Relaxed point defects in BCuS2 (P21)

Each is one defect in a periodic cell, named by the atoms that it adds and removes. Nearby atoms may have rearranged, and its site needn't be the most stable one. Unless it was free, the lattice is the bulk crystal's, which may come from another functional.

B in place of one S atom (B33Cu32S63, charge +1), loosely relaxed in r2SCAN:
128
Lattice="4.062 0 -11.4715 6.9773 -11.278 0.0003 -6.9773 -11.278 -0.0003" pbc="T T T"
S 4.743 -20.595 -11.132
B 4.939 -16.927 -11.082
S 4.746 -14.958 -11.138
B -2.028 -11.286 -11.087
B 4.948 -11.281 -11.088
Cu 1.466 -11.229 -11.072
S 4.744 -9.315 -11.14
B 4.94 -5.64 -11.083
S 4.749 -3.674 -11.136
Cu 1.457 -16.872 -11.04
Cu 8.441 -11.236 -11.031
Cu 1.46 -5.601 -11.025
S 1.614 -14.656 -10.862
S 1.612 -9.018 -10.863
S 8.579 -9.016 -10.853
S 8.588 -14.661 -10.842
S 5.094 -17.482 -9.166
S -1.859 -11.819 -9.174
S 5.117 -11.831 -9.171
S 5.104 -6.186 -9.165
Cu 4.929 -14.052 -9.06
Cu -2.055 -14.035 -9.058
Cu 4.931 -8.413 -9.062
B 1.47 -19.754 -8.961
Cu 4.924 -19.71 -9.046
S 1.278 -17.789 -9.004
B 1.464 -14.112 -8.98
S 1.306 -12.154 -9.041
S 8.275 -12.153 -8.99
B 1.452 -8.487 -8.968
S 1.269 -6.528 -8.994
B 1.456 -2.844 -8.954
S -0.145 -14.972 -8.342
S 6.822 -15.003 -8.32
S -0.138 -9.344 -8.325
S 6.834 -9.334 -8.323
B -0.223 -16.928 -8.216
B -0.188 -11.299 -8.244
B 6.765 -11.299 -8.21
B -0.245 -5.702 -8.198
Cu 3.164 -16.891 -8.122
Cu 3.187 -11.251 -8.134
Cu -3.785 -11.214 -8.105
Cu 3.171 -5.61 -8.119
S 3.032 -14.66 -7.969
S 3.035 -9.023 -7.974
S 3.034 -3.372 -7.96
S 3.023 -20.266 -7.945
S -0.361 -11.846 -6.359
S -0.408 -17.451 -6.313
Cu -0.595 -14.059 -6.282
Cu 6.383 -14.063 -6.271
S 6.589 -11.825 -6.316
Cu 6.379 -8.415 -6.283
S -0.439 -6.292 -6.293
S 2.756 -17.774 -6.103
B 2.829 -14.115 -6.1
S 2.804 -12.154 -6.101
S -4.145 -12.105 -6.064
Cu -0.923 -8.661 -6.077
B 2.812 -8.487 -6.1
S 2.769 -6.526 -6.089
B 2.836 -2.814 -6.096
B 2.851 -19.736 -6.025
Cu -2.106 -10.722 -5.467
S 1.269 -20.594 -5.362
B 1.243 -16.906 -5.362
S 1.284 -14.954 -5.362
B 1.268 -11.292 -5.379
B 8.241 -11.275 -5.367
S 1.272 -9.336 -5.384
B 1.227 -5.685 -5.357
S 1.283 -3.702 -5.37
Cu 4.632 -16.917 -5.186
S -2.496 -14.628 -5.154
Cu 4.68 -11.239 -5.187
Cu 4.655 -5.591 -5.194
S 4.478 -14.655 -5.148
S 4.469 -9.004 -5.149
B -2.74 -8.865 -5.036
S 1.032 -17.46 -3.492
S 1.03 -11.821 -3.508
S 1.031 -6.187 -3.486
S 1.037 -0.551 -3.503
B -2.762 -8.458 -3.358
Cu 0.857 -8.427 -3.352
Cu 0.876 -19.702 -3.342
B -2.691 -14.065 -3.264
Cu 0.874 -14.045 -3.335
B 4.277 -8.471 -3.252
Cu 0.88 -2.78 -3.347
B 4.281 -14.116 -3.248
S -2.768 -12.102 -3.188
S 4.208 -12.155 -3.13
S -2.787 -6.489 -3.128
S 4.21 -6.508 -3.129
B 2.607 -16.9 -2.489
B -4.364 -11.274 -2.508
B 2.602 -11.286 -2.5
S -4.228 -9.321 -2.455
S 2.768 -9.322 -2.467
B 2.611 -5.636 -2.499
S 2.783 -3.666 -2.464
Cu -0.863 -16.845 -2.405
S 2.767 -14.946 -2.448
Cu -0.879 -11.185 -2.417
Cu 6.12 -11.225 -2.41
Cu -0.875 -5.586 -2.399
S -1.052 -14.624 -2.301
S -1.084 -8.971 -2.315
S 5.924 -9.004 -2.295
S -1.046 -3.363 -2.294
S 2.45 -17.472 -0.607
S -4.521 -11.837 -0.622
S 2.458 -11.83 -0.612
S 2.449 -6.187 -0.612
B -0.887 -19.745 -0.378
B -0.879 -14.096 -0.389
Cu -4.374 -14.047 -0.423
Cu 2.605 -14.044 -0.403
B -0.89 -8.47 -0.412
Cu -4.378 -8.415 -0.418
Cu 2.595 -8.407 -0.431
B -0.883 -2.825 -0.378
S -0.689 -17.775 -0.33
S -0.677 -12.13 -0.345
S 6.293 -12.136 -0.327
S -0.689 -6.494 -0.326

B in place of one S atom (B33Cu32S63, charge -1), relaxed in r2SCAN:
128
Lattice="4.062 0 -11.4715 6.9773 -11.278 0.0003 -6.9773 -11.278 -0.0003" pbc="T T T"
S 4.734 -9.305 -11.159
S 4.735 -20.591 -11.121
Cu 1.454 -16.855 -11.064
B 4.942 -16.923 -11.073
S 4.746 -14.948 -11.146
B -2.033 -11.281 -11.074
B 4.936 -11.273 -11.093
Cu 8.432 -11.216 -11.066
B 4.938 -5.646 -11.085
S 4.743 -3.673 -11.141
Cu 1.451 -11.226 -11.042
Cu 1.452 -5.584 -11.047
S 1.614 -14.641 -10.855
S 8.588 -14.646 -10.857
S 8.562 -8.998 -10.886
S 1.589 -9.015 -10.814
S 5.108 -17.469 -9.161
S -1.859 -11.795 -9.159
S 5.106 -11.812 -9.18
S 5.103 -6.174 -9.175
Cu -2.052 -14.016 -9.061
Cu 4.922 -14.029 -9.062
Cu 4.915 -8.396 -9.067
B 1.449 -19.742 -8.987
S 1.27 -17.782 -9.024
B 1.461 -14.098 -8.968
S 1.277 -12.135 -9.002
S 8.257 -12.138 -9.022
Cu -1.986 -8.429 -9.033
S 1.281 -6.501 -9.004
B 1.458 -2.824 -8.973
B 1.472 -8.464 -8.927
S 6.829 -9.325 -8.353
S -0.147 -14.962 -8.345
S 6.83 -14.968 -8.344
B -0.225 -16.923 -8.22
B -0.213 -11.281 -8.164
B 6.755 -11.288 -8.224
B -0.221 -5.661 -8.195
Cu 3.171 -16.891 -8.139
Cu -3.8 -11.234 -8.136
Cu 3.189 -11.243 -8.121
S -0.104 -9.293 -8.131
Cu 3.186 -5.599 -8.117
S 3.029 -20.281 -7.975
S 3.032 -14.663 -7.977
S 3.041 -9.006 -7.957
S 3.032 -3.362 -7.971
S -0.415 -17.446 -6.326
Cu -0.596 -14.025 -6.277
Cu 6.37 -14.044 -6.279
S -0.392 -11.799 -6.303
S 6.565 -11.813 -6.328
Cu 6.373 -8.399 -6.282
S -0.394 -6.201 -6.314
B 2.812 -19.745 -6.098
S 2.771 -17.782 -6.097
B 2.833 -14.113 -6.108
S 2.78 -12.185 -6.1
S -4.198 -12.135 -6.096
B 2.767 -8.53 -6.057
S 2.785 -6.52 -6.096
B 2.817 -2.822 -6.103
Cu -0.309 -8.534 -5.899
S 1.272 -20.599 -5.376
B 1.237 -16.921 -5.377
S 1.288 -14.968 -5.379
B 8.213 -11.283 -5.377
B 1.294 -11.168 -5.389
B 1.464 -9.44 -5.434
B 1.259 -5.651 -5.378
S 1.284 -3.68 -5.378
Cu 4.68 -16.885 -5.193
S -2.504 -14.621 -5.154
Cu -2.302 -11.198 -5.199
Cu 4.653 -11.233 -5.207
S 4.491 -8.992 -5.165
Cu 4.653 -5.576 -5.203
S 4.48 -14.654 -5.148
S -2.515 -8.968 -5.144
Cu 0.769 -8.53 -3.73
S 1.023 -17.464 -3.506
S 1.026 -11.819 -3.537
S 1.036 -6.2 -3.517
S 1.026 -0.551 -3.509
Cu 0.858 -19.694 -3.337
B -2.7 -14.098 -3.259
B 4.278 -14.111 -3.261
Cu 0.876 -14.044 -3.349
B 4.266 -8.468 -3.295
Cu 0.877 -2.782 -3.34
B -2.718 -8.476 -3.248
S -2.775 -12.136 -3.127
S 4.198 -12.149 -3.129
S -2.786 -6.51 -3.117
S 4.203 -6.508 -3.13
S 2.665 -9.305 -2.63
B 2.593 -16.92 -2.497
S 2.774 -14.959 -2.458
B -4.385 -11.281 -2.496
B 2.565 -11.289 -2.536
B 2.587 -5.651 -2.513
S 2.78 -3.681 -2.461
Cu -0.867 -16.847 -2.413
Cu -0.854 -11.191 -2.432
Cu 6.112 -11.219 -2.412
S -4.221 -9.322 -2.444
Cu -0.854 -5.583 -2.43
S -1.048 -14.629 -2.305
S -1.063 -8.976 -2.301
S 5.897 -9.005 -2.298
S -1.049 -3.36 -2.302
S 2.44 -17.469 -0.612
S -4.536 -11.833 -0.614
S 2.441 -11.804 -0.637
S 2.441 -6.196 -0.628
Cu 2.574 -8.433 -0.536
B -0.897 -19.739 -0.389
B -0.883 -14.093 -0.393
Cu -4.378 -14.048 -0.419
Cu 2.601 -14.022 -0.421
B -0.91 -8.461 -0.387
Cu -4.383 -8.408 -0.393
B -0.884 -2.824 -0.392
S -0.687 -17.77 -0.329
S -0.694 -12.123 -0.338
S 6.292 -12.132 -0.326
S -0.696 -6.489 -0.331

B in place of one S atom (B33Cu32S63, charge -3), loosely relaxed in r2SCAN:
128
Lattice="4.062 0 -11.4715 6.9773 -11.278 0.0003 -6.9773 -11.278 -0.0003" pbc="T T T"
Cu 1.655 -10.965 -11.172
S 4.584 -9.449 -11.178
S 4.725 -20.573 -11.113
Cu 1.462 -16.86 -11.051
B 4.964 -16.949 -11.083
S 4.768 -14.983 -11.144
B -2.025 -11.256 -11.08
B 4.976 -11.321 -11.079
Cu 1.538 -5.561 -11.053
B 4.916 -5.468 -11.133
S 4.798 -3.538 -11.124
Cu 8.435 -11.197 -11.042
S 1.637 -14.648 -10.859
S 8.62 -14.629 -10.854
S 8.523 -8.982 -10.855
B 1.644 -8.936 -10.881
B 0.8 -8.387 -9.68
S 5.072 -17.454 -9.161
S 5.123 -11.853 -9.165
S -1.868 -11.812 -9.18
Cu 4.874 -8.359 -9.154
S 5.116 -6.126 -9.188
Cu 4.924 -14.059 -9.056
S 1.295 -12.081 -9.09
S 1.181 -6.58 -9.09
Cu 4.883 -19.689 -9
S 1.254 -17.778 -9.005
Cu -2.081 -14.014 -9
B 1.456 -14.041 -8.992
S 8.26 -12.133 -9.006
B 8.391 -8.467 -8.966
B 1.461 -2.823 -8.984
S -0.14 -14.936 -8.352
S 6.784 -9.315 -8.352
S 6.835 -14.971 -8.35
B -0.212 -11.238 -8.269
S -0.163 -9.315 -8.314
B -0.227 -5.658 -8.277
B -0.251 -16.913 -8.216
B 6.747 -11.28 -8.219
Cu 3.115 -5.694 -8.193
Cu 3.141 -16.866 -8.138
Cu -3.788 -11.237 -8.137
Cu 3.201 -11.197 -8.143
S 2.986 -20.287 -7.964
S 3.02 -14.632 -7.971
S 3.014 -3.407 -7.966
S 3.189 -9.024 -7.829
S -0.408 -17.44 -6.311
Cu 6.38 -14.051 -6.283
Cu -0.603 -14.013 -6.293
S -0.388 -11.785 -6.348
S 6.576 -11.812 -6.312
Cu 6.381 -8.398 -6.258
S -0.396 -6.169 -6.321
Cu -0.547 -8.398 -6.248
B 2.815 -19.746 -6.102
S 2.781 -17.779 -6.093
B 2.824 -14.097 -6.1
S -4.194 -12.151 -6.1
S 2.795 -12.146 -6.121
B 2.932 -8.522 -6.094
S 2.794 -6.511 -6.109
B 2.819 -2.843 -6.107
S 1.285 -20.6 -5.354
B 1.242 -16.927 -5.366
S 1.285 -14.961 -5.378
B 1.273 -11.272 -5.379
B 8.226 -11.287 -5.363
B 1.265 -5.668 -5.367
S 1.29 -3.688 -5.366
S 1.344 -9.334 -5.344
Cu 4.683 -16.88 -5.173
S -2.497 -14.637 -5.159
S 4.48 -14.639 -5.151
Cu -2.298 -11.225 -5.204
Cu 4.676 -11.219 -5.183
S -2.518 -8.99 -5.16
Cu 4.655 -5.6 -5.189
S 4.528 -8.988 -5.039
S 1.047 -17.472 -3.5
S 1.07 -11.852 -3.518
S 1.04 -6.191 -3.498
S 1.047 -0.541 -3.493
Cu 0.904 -19.707 -3.3
B -2.689 -14.114 -3.261
Cu 0.91 -14.076 -3.335
B 4.309 -14.106 -3.251
Cu 0.89 -8.432 -3.309
Cu 0.904 -2.775 -3.333
B -2.689 -8.5 -3.245
B 4.306 -8.481 -3.19
S -2.777 -12.156 -3.131
S 4.223 -12.145 -3.131
S -2.743 -6.524 -3.105
S 4.211 -6.516 -3.115
B 2.622 -16.943 -2.48
S 2.811 -14.976 -2.461
B -4.369 -11.26 -2.461
Cu -0.842 -11.28 -2.49
B 2.62 -11.289 -2.484
B 2.609 -5.655 -2.476
S 2.8 -3.684 -2.455
Cu -0.854 -16.876 -2.411
Cu 6.128 -11.199 -2.424
S -4.189 -9.301 -2.384
S 2.791 -9.333 -2.408
S -1.071 -9.067 -2.362
Cu -0.836 -5.558 -2.36
S -1.03 -14.66 -2.317
S -1.023 -3.334 -2.301
S 5.943 -8.988 -2.248
S 2.466 -17.482 -0.616
S 2.481 -11.868 -0.616
S -4.499 -11.794 -0.597
S 2.449 -6.147 -0.608
B -0.905 -19.749 -0.35
B -0.845 -14.122 -0.393
Cu 2.623 -14.079 -0.422
Cu -4.32 -13.992 -0.436
S -0.642 -12.209 -0.355
B -1.258 -9.208 -0.421
Cu 2.41 -8.385 -0.39
B -0.855 -2.77 -0.38
S -0.685 -17.776 -0.318
S 6.294 -12.087 -0.334
S -0.579 -6.368 -0.299
Cu -4.246 -8.454 -0.177

B in place of one S atom (B33Cu32S63, charge -2, atomic moments summing to 0.6 μB), relaxed in r2SCAN:
128
Lattice="4.062 0 -11.4715 6.9773 -11.278 0.0003 -6.9773 -11.278 -0.0003" pbc="T T T"
S 4.736 -9.309 -11.165
S 4.74 -20.591 -11.128
Cu 1.454 -16.859 -11.064
B 4.942 -16.922 -11.071
S 4.745 -14.948 -11.143
B -2.035 -11.281 -11.075
B 4.937 -11.27 -11.091
Cu 8.431 -11.217 -11.064
B 4.94 -5.648 -11.085
S 4.744 -3.673 -11.141
Cu 1.452 -11.225 -11.045
Cu 1.455 -5.585 -11.044
S 1.615 -14.643 -10.857
S 8.589 -14.646 -10.855
S 8.574 -9.002 -10.871
S 1.597 -9.014 -10.834
S 5.102 -17.469 -9.161
S -1.867 -11.802 -9.169
S 5.101 -11.807 -9.171
S 5.102 -6.173 -9.173
Cu -2.057 -14.019 -9.057
Cu 4.921 -14.025 -9.058
Cu 4.914 -8.395 -9.073
B 1.457 -19.745 -8.976
S 1.271 -17.783 -9.021
B 1.46 -14.093 -8.969
S 1.272 -12.137 -9.004
S 8.254 -12.137 -9.019
Cu -1.995 -8.424 -9.048
S 1.272 -6.509 -9.009
B 1.455 -2.822 -8.97
B 1.472 -8.485 -8.938
S -0.147 -14.964 -8.349
S 6.828 -14.969 -8.345
S 6.829 -9.322 -8.348
B -0.225 -16.923 -8.221
B -0.225 -11.274 -8.171
B 6.751 -11.284 -8.218
S -0.119 -9.31 -8.209
B -0.223 -5.665 -8.191
Cu 3.169 -16.888 -8.136
Cu -3.799 -11.233 -8.137
Cu 3.18 -11.238 -8.115
Cu 3.175 -5.608 -8.117
S 3.035 -20.278 -7.97
S 3.03 -14.659 -7.973
S 3.042 -9.002 -7.971
S 3.027 -3.366 -7.968
S -0.415 -17.443 -6.325
Cu -0.607 -14.028 -6.285
Cu 6.37 -14.042 -6.278
S -0.412 -11.812 -6.321
S 6.562 -11.809 -6.322
Cu 6.373 -8.394 -6.267
S -0.401 -6.205 -6.317
B 2.825 -19.749 -6.088
S 2.772 -17.781 -6.094
B 2.829 -14.094 -6.105
S 2.768 -12.169 -6.093
S -4.198 -12.133 -6.095
S 2.77 -6.524 -6.098
B 2.815 -2.82 -6.099
B 2.701 -8.539 -6.049
Cu -0.312 -8.5 -5.928
S 1.277 -20.598 -5.376
B 1.238 -16.916 -5.377
S 1.285 -14.962 -5.379
B 8.214 -11.281 -5.376
B 1.283 -11.116 -5.378
B 1.447 -9.438 -5.431
B 1.254 -5.655 -5.377
S 1.283 -3.683 -5.377
Cu 4.68 -16.881 -5.193
S -2.508 -14.63 -5.152
Cu -2.298 -11.191 -5.214
Cu 4.648 -11.228 -5.201
S -2.496 -8.962 -5.154
S 4.498 -8.991 -5.155
Cu 4.639 -5.592 -5.207
S 4.477 -14.649 -5.147
Cu 0.785 -8.524 -3.707
S 1.026 -17.465 -3.506
S 1.027 -11.826 -3.522
S 1.037 -6.213 -3.515
S 1.027 -0.549 -3.507
Cu 0.864 -19.696 -3.335
B -2.698 -14.097 -3.258
B 4.279 -14.105 -3.259
Cu 0.884 -14.044 -3.34
B -2.697 -8.482 -3.258
B 4.268 -8.487 -3.297
Cu 0.881 -2.783 -3.339
S -2.769 -12.134 -3.133
S 4.197 -12.15 -3.125
S -2.782 -6.512 -3.118
S 4.204 -6.513 -3.129
S 2.708 -9.315 -2.566
B 2.598 -16.921 -2.499
S 2.779 -14.963 -2.456
B -4.378 -11.28 -2.501
B 2.562 -11.278 -2.526
S -4.207 -9.323 -2.453
B 2.585 -5.659 -2.516
S 2.783 -3.684 -2.46
Cu -0.868 -16.85 -2.414
Cu -0.849 -11.19 -2.431
Cu 6.11 -11.214 -2.416
Cu -0.849 -5.584 -2.434
S -1.046 -14.632 -2.305
S -1.04 -8.974 -2.314
S 5.91 -9 -2.294
S -1.045 -3.361 -2.302
S 2.441 -17.468 -0.612
S -4.535 -11.83 -0.619
S 2.438 -11.811 -0.627
S 2.441 -6.203 -0.626
Cu 2.59 -8.44 -0.504
B -0.892 -19.745 -0.391
B -0.883 -14.092 -0.395
Cu -4.378 -14.046 -0.421
Cu 2.599 -14.026 -0.42
B -0.908 -8.467 -0.403
Cu -4.379 -8.408 -0.402
B -0.884 -2.823 -0.393
S -0.685 -17.771 -0.328
S -0.693 -12.124 -0.335
S 6.289 -12.131 -0.331
S -0.693 -6.489 -0.333

B in place of one Cu atom (B33Cu31S64, charge +2), loosely relaxed in r2SCAN:
128
Lattice="4.062 0 -11.4715 6.9773 -11.278 0.0003 -6.9773 -11.278 -0.0003" pbc="T T T"
S 4.705 -14.924 -11.158
S 4.76 -20.588 -11.128
Cu 1.433 -16.923 -11.067
B 4.923 -16.919 -11.088
Cu 8.437 -11.25 -11.083
S 4.745 -9.281 -11.115
B 4.932 -5.675 -11.074
Cu 1.458 -5.598 -11.072
S 4.745 -3.693 -11.149
B -2.003 -11.25 -10.984
B 4.897 -11.201 -11.024
S 1.576 -14.706 -10.873
S 8.598 -14.65 -10.866
B 1.459 -11.266 -10.93
S 1.58 -9.23 -10.868
S 8.595 -9.03 -10.859
S 5.09 -17.432 -9.179
S 5.092 -11.81 -9.159
S 5.098 -6.169 -9.163
Cu 4.883 -19.634 -9.062
Cu -2.058 -14.04 -9.063
Cu 4.931 -14.028 -9.084
S 1.307 -12.014 -9.134
S -1.872 -11.813 -9.135
B 1.457 -19.753 -8.975
S 1.274 -17.792 -9.017
B 1.491 -14.185 -9.032
S 8.245 -12.153 -9.034
Cu 4.907 -8.376 -9.022
S 1.273 -6.565 -9.044
B 1.461 -2.837 -8.98
B 1.42 -8.511 -8.905
S -0.134 -14.951 -8.361
S 6.833 -14.979 -8.36
S -0.199 -9.285 -8.307
S 6.826 -9.331 -8.347
B -0.22 -16.935 -8.218
B 6.77 -11.282 -8.201
B -0.249 -11.207 -8.238
B -0.227 -5.668 -8.237
Cu 3.163 -16.868 -8.137
Cu -3.831 -11.243 -8.13
Cu 3.187 -11.233 -8.116
Cu 3.152 -5.615 -8.144
S 3.022 -20.292 -7.968
S 3.031 -14.623 -7.989
S 3.015 -9.013 -7.958
S 3.028 -3.38 -7.974
S -0.364 -11.821 -6.377
S -0.409 -17.447 -6.326
Cu -0.605 -14.045 -6.289
Cu 6.374 -14.049 -6.288
S 6.582 -11.816 -6.297
Cu 6.373 -8.405 -6.28
S -0.408 -6.158 -6.332
Cu -0.605 -8.372 -6.224
B 2.819 -19.74 -6.104
S 2.783 -17.777 -6.102
B 2.811 -14.105 -6.1
S -4.2 -12.152 -6.103
S 2.781 -12.135 -6.111
B 2.82 -8.457 -6.086
S 2.779 -6.5 -6.099
B 2.816 -2.836 -6.107
S 1.287 -20.601 -5.369
B 1.244 -16.928 -5.375
S 1.278 -14.961 -5.38
B 1.25 -11.27 -5.381
S 1.282 -9.316 -5.369
B 1.242 -5.64 -5.376
S 1.282 -3.68 -5.373
B 8.243 -11.285 -5.344
Cu -2.292 -11.222 -5.282
Cu 4.666 -16.851 -5.201
S -2.503 -14.639 -5.163
S 4.466 -14.623 -5.159
Cu 4.671 -11.226 -5.175
S -2.503 -8.995 -5.158
Cu 4.669 -5.592 -5.189
S 4.472 -8.992 -5.15
S 1.032 -17.468 -3.509
S 1.026 -11.836 -3.516
S 1.03 -6.179 -3.509
S 1.088 -0.542 -3.441
Cu 0.887 -19.699 -3.337
B -2.692 -14.113 -3.279
Cu 0.901 -14.069 -3.334
B 4.283 -14.109 -3.253
B -2.678 -8.456 -3.27
B 4.287 -8.467 -3.254
Cu 0.92 -8.403 -3.339
Cu 0.899 -2.77 -3.332
S -2.725 -12.141 -3.186
S 4.2 -12.148 -3.1
S -2.761 -6.508 -3.135
S 4.206 -6.506 -3.122
B 2.605 -16.932 -2.508
S 2.79 -14.973 -2.453
B -4.259 -11.251 -2.518
B 2.584 -11.278 -2.502
S -4.165 -9.313 -2.46
B 2.597 -5.644 -2.504
S 2.792 -3.676 -2.458
Cu -0.856 -16.842 -2.421
Cu -0.849 -11.225 -2.414
Cu 6.123 -11.212 -2.405
S 2.789 -9.328 -2.447
Cu -0.86 -5.573 -2.403
S -1.046 -14.616 -2.303
S -1.013 -9.008 -2.339
S 5.938 -8.998 -2.302
S -1.033 -3.353 -2.307
S 2.438 -17.471 -0.616
S 2.337 -11.84 -0.617
S 2.424 -6.202 -0.626
S -4.31 -11.794 -0.497
B -0.851 -8.521 -0.462
B -0.887 -19.751 -0.399
B -0.972 -14.151 -0.408
Cu -4.378 -14.024 -0.418
Cu 2.59 -14.047 -0.415
Cu -4.368 -8.407 -0.412
Cu 2.611 -8.408 -0.413
B -0.868 -2.833 -0.396
S -0.692 -17.777 -0.341
S 6.386 -12.133 -0.331
S -0.9 -12.036 -0.266
S -0.715 -6.555 -0.332

B in place of one Cu atom (B33Cu31S64, charge +1, atomic moments summing to 0.5 μB), loosely relaxed in r2SCAN:
128
Lattice="4.062 0 -11.4715 6.9773 -11.278 0.0003 -6.9773 -11.278 -0.0003" pbc="T T T"
S 4.776 -14.956 -11.158
S 4.718 -20.579 -11.12
Cu 1.457 -16.884 -11.074
B 4.947 -16.918 -11.092
B 4.98 -11.324 -11.096
Cu 8.455 -11.238 -11.056
S 4.741 -9.356 -11.139
B 4.936 -5.684 -11.074
Cu 1.469 -5.614 -11.069
S 4.749 -3.696 -11.147
B -2.074 -11.254 -10.995
S 1.639 -14.662 -10.907
S 8.607 -14.671 -10.86
S 1.48 -9.182 -10.85
S 8.582 -9.022 -10.853
B 0.954 -10.994 -10.801
S 5.102 -17.432 -9.177
S 1.225 -11.925 -9.191
S 5.122 -11.823 -9.164
S 5.1 -6.189 -9.165
Cu 4.863 -19.627 -9.061
B 1.518 -14.253 -9.064
Cu -2.049 -14.023 -9.063
Cu 4.958 -14.036 -9.085
S -1.912 -11.792 -9.12
Cu 4.909 -8.414 -9.063
B 1.448 -19.747 -8.972
S 1.273 -17.789 -9.025
S 8.256 -12.156 -9.017
S 1.269 -6.542 -9.032
B 1.473 -2.839 -8.978
B 1.372 -8.495 -8.925
S -0.12 -14.964 -8.386
S 6.849 -14.977 -8.346
S -0.238 -9.257 -8.264
S 6.824 -9.336 -8.342
B -0.222 -16.937 -8.223
B 6.766 -11.298 -8.198
B -0.267 -11.187 -8.223
Cu 3.154 -11.227 -8.203
B -0.22 -5.658 -8.226
Cu 3.17 -16.88 -8.143
Cu -3.845 -11.236 -8.104
Cu 3.162 -5.613 -8.141
S 3.014 -20.289 -7.961
S 3.048 -14.626 -8.013
S 2.991 -8.999 -7.98
S 3.039 -3.377 -7.965
S -0.407 -17.446 -6.327
Cu 6.385 -14.051 -6.28
Cu -0.602 -14.034 -6.312
S -0.386 -11.807 -6.348
S 6.583 -11.82 -6.29
Cu 6.372 -8.406 -6.281
S -0.403 -6.149 -6.317
S 2.768 -12.135 -6.173
Cu -0.603 -8.361 -6.19
B 2.815 -19.741 -6.099
S 2.784 -17.778 -6.104
B 2.815 -14.103 -6.124
S -4.191 -12.147 -6.077
B 2.817 -8.457 -6.104
S 2.781 -6.496 -6.098
B 2.828 -2.832 -6.097
S 1.282 -20.6 -5.366
B 1.248 -16.925 -5.379
S 1.283 -14.959 -5.402
B 1.254 -11.277 -5.387
S 1.292 -9.319 -5.368
B 1.248 -5.637 -5.364
S 1.293 -3.677 -5.361
B 8.24 -11.284 -5.339
Cu 4.665 -16.859 -5.197
S -2.495 -14.627 -5.155
S 4.471 -14.629 -5.176
Cu -2.298 -11.229 -5.202
Cu 4.649 -11.234 -5.22
S 4.469 -8.995 -5.164
Cu 4.672 -5.582 -5.188
S -2.507 -8.998 -5.149
S 1.041 -17.465 -3.513
S 1.059 -11.841 -3.525
S 1.037 -6.183 -3.497
Cu 0.915 -14.07 -3.359
S 1.077 -0.542 -3.439
Cu 0.874 -19.694 -3.337
B -2.671 -14.114 -3.255
B 4.3 -14.112 -3.271
B -2.679 -8.469 -3.263
B 4.282 -8.469 -3.263
Cu 0.903 -8.417 -3.334
Cu 0.918 -2.772 -3.318
S 4.229 -12.15 -3.155
S -2.732 -12.144 -3.105
S -2.753 -6.516 -3.134
S 4.209 -6.509 -3.124
B 2.616 -16.93 -2.514
S 2.804 -14.971 -2.472
B 2.624 -11.294 -2.512
B -4.291 -11.246 -2.504
S -4.18 -9.315 -2.465
S 2.794 -9.334 -2.458
B 2.604 -5.646 -2.489
Cu -0.855 -16.854 -2.424
Cu -0.81 -11.267 -2.374
Cu 6.12 -11.21 -2.4
Cu -0.857 -5.584 -2.391
S 2.807 -3.676 -2.44
S -1.014 -14.637 -2.321
S -1.028 -9.044 -2.33
S 5.929 -8.996 -2.301
S -1.024 -3.361 -2.307
S 2.453 -17.472 -0.625
S 2.484 -11.849 -0.634
S 2.439 -6.211 -0.614
B -0.85 -8.56 -0.457
B -0.903 -19.736 -0.391
B -0.828 -14.094 -0.419
Cu 2.631 -14.06 -0.435
Cu -4.366 -14.001 -0.394
S -4.452 -11.745 -0.446
Cu -4.435 -8.39 -0.446
Cu 2.593 -8.428 -0.417
B -0.871 -2.835 -0.388
S -0.681 -17.769 -0.34
S -0.66 -12.155 -0.287
S 6.325 -12.139 -0.33
S -0.704 -6.58 -0.326
